Relaxed point defects in AgCuHgSnS4 (I-4)

Each is one defect in a periodic cell, named by the atoms that it adds and removes. Nearby atoms may have rearranged, and its site needn't be the most stable one. Unless it was free, the lattice is the bulk crystal's, which may come from another functional.

One Ag vacancy (Ag5Cu6Hg6S24Sn6), relaxed in r2SCAN:
47
Lattice="2.8686 -8.6058 -5.5708 2.8686 8.6058 -5.5708 8.6058 -2.8686 5.5708" pbc="T T T"
Hg 5.66 -2.778 -8.455
S 4.382 -4.449 -6.906
S 7.128 -1.258 -6.901
S 4.333 1.273 -6.901
Cu 5.714 -5.764 -5.552
Ag 2.889 -2.873 -5.56
Ag 8.607 -2.869 -5.6
Cu 5.724 0.005 -5.592
Ag 2.87 2.873 -5.561
S 4.441 -7.242 -4.371
S 12.788 -4.226 -4.365
S 6.992 -4.342 -4.267
S 10.207 -1.384 -4.269
S 6.994 1.394 -4.268
S 4.472 4.358 -4.254
S 4.458 -1.359 -4.23
Hg 2.937 -5.84 -2.901
Sn 5.727 -8.598 -2.83
Hg 8.606 -5.736 -2.783
Sn 5.722 -2.869 -2.787
Sn 11.492 -2.885 -2.824
Hg 8.608 0.003 -2.788
Sn 5.732 2.876 -2.783
Hg 2.772 -0.063 -2.677
S 7.213 -7.357 -1.324
S 4.231 -4.152 -1.345
S 10.009 -4.127 -1.317
S 7.215 -1.619 -1.306
S 4.263 1.598 -1.309
S 9.991 1.606 -1.308
S 7.232 4.127 -1.317
S 10.121 -9.908 -1.203
S 1.375 -1.564 -1.2
Cu 8.641 -8.626 -0.035
Ag 5.739 -5.725 -0.013
Cu 2.852 -2.854 -0.032
Cu 8.615 -2.876 0.025
Ag 5.731 -0.01 0.022
Cu 8.639 2.902 0.038
S 9.873 -7.217 1.32
S 7.348 -4.276 1.33
S 4.155 -1.523 1.339
S 9.874 -1.468 1.331
S 7.359 1.477 1.321
Sn 8.643 -5.728 2.822
Sn 8.597 -0.008 2.828
Hg 5.843 -2.794 2.887
